Relaxed structures: R-3 CaSnF6(01-12) on 4H SiC(10-10)

2 cells of CaSnF6(01-12) on 2 of SiC(10-10), with [01-1-1] along [1-210]; the film is strained by +4.4% and −2.8% in the plane and +0.1% along its normal. The learned potential PET-MAD placed the film on the substrate, for up to three pairs of terminations. DFT then relaxed up to 6 Å on each side of the interface, with the rest of the substrate held and the rest of the film rigid, and the same atoms of each slab alone.

The strained slab of R-3 CaSnF6(01-12) alone (10 Ca, 60 F and 10 Sn atoms), relaxed in r2SCAN+rVV10:
80
Lattice="6.1479 0 0 0 10.0628 0 0 0 33.6" pbc="T T F"
F 4.985 0.97 7.29
F 4.988 6.004 7.292
F 0.767 9.306 8.449
F 4.113 3.611 8.537
F 0.768 4.277 8.451
F 4.112 8.642 8.539
Sn 5.222 0.154 9
Sn 5.223 5.186 9.001
Ca 2.173 2.68 9.115
Ca 2.171 7.71 9.116
F 3.512 0.977 9.629
F 0.25 1.646 9.604
F 3.511 6.007 9.628
F 0.249 6.678 9.608
F 5.482 4.451 10.823
F 5.484 9.484 10.822
F 2.439 3.466 11.152
F 2.439 8.497 11.152
F 1.64 1.126 12.381
F 4.418 1.858 12.35
F 1.64 6.158 12.381
F 4.418 6.889 12.35
Ca 5.791 0.159 12.936
Sn 2.72 2.677 12.936
Ca 5.791 5.19 12.936
Sn 2.72 7.709 12.936
F 1.018 3.5 13.533
F 3.795 4.234 13.507
F 1.018 8.532 13.533
F 3.795 9.266 13.507
F 3.044 1.904 14.727
F 3.044 6.936 14.727
F 0.021 0.934 15.012
F 0.021 5.966 15.012
F 5.415 3.636 16.236
F 2.046 4.368 16.206
F 5.415 8.667 16.236
F 2.046 9.399 16.206
Sn 0.345 0.161 16.804
Ca 3.416 2.674 16.803
Sn 0.345 5.193 16.804
Ca 3.416 7.706 16.803
F 4.791 0.985 17.4
F 1.42 1.719 17.374
F 4.791 6.016 17.4
F 1.42 6.75 17.374
F 0.669 4.42 18.595
F 0.669 9.451 18.595
F 3.794 3.45 18.879
F 3.794 8.482 18.879
F 3.04 1.12 20.103
F 5.819 1.852 20.074
F 3.04 6.151 20.103
F 5.819 6.883 20.074
Ca 1.041 0.159 20.671
Sn 4.117 2.677 20.671
Ca 1.041 5.19 20.671
Sn 4.117 7.709 20.671
F 5.204 4.225 21.233
F 5.204 9.256 21.233
F 2.417 3.497 21.264
F 2.417 8.528 21.264
F 4.399 1.882 22.456
F 4.399 6.914 22.456
F 1.361 0.9 22.791
F 1.361 5.932 22.791
F 0.429 3.706 24.003
F 3.329 4.368 23.977
F 0.429 8.738 24.003
F 3.329 9.399 23.977
Ca 4.664 2.663 24.491
Ca 4.664 7.695 24.491
Sn 1.616 0.159 24.615
Sn 1.616 5.191 24.615
F 2.737 1.727 25.093
F 2.737 6.759 25.093
F 6.075 1.076 25.175
F 6.075 6.107 25.175
F 1.86 4.349 26.318
F 1.86 9.38 26.318
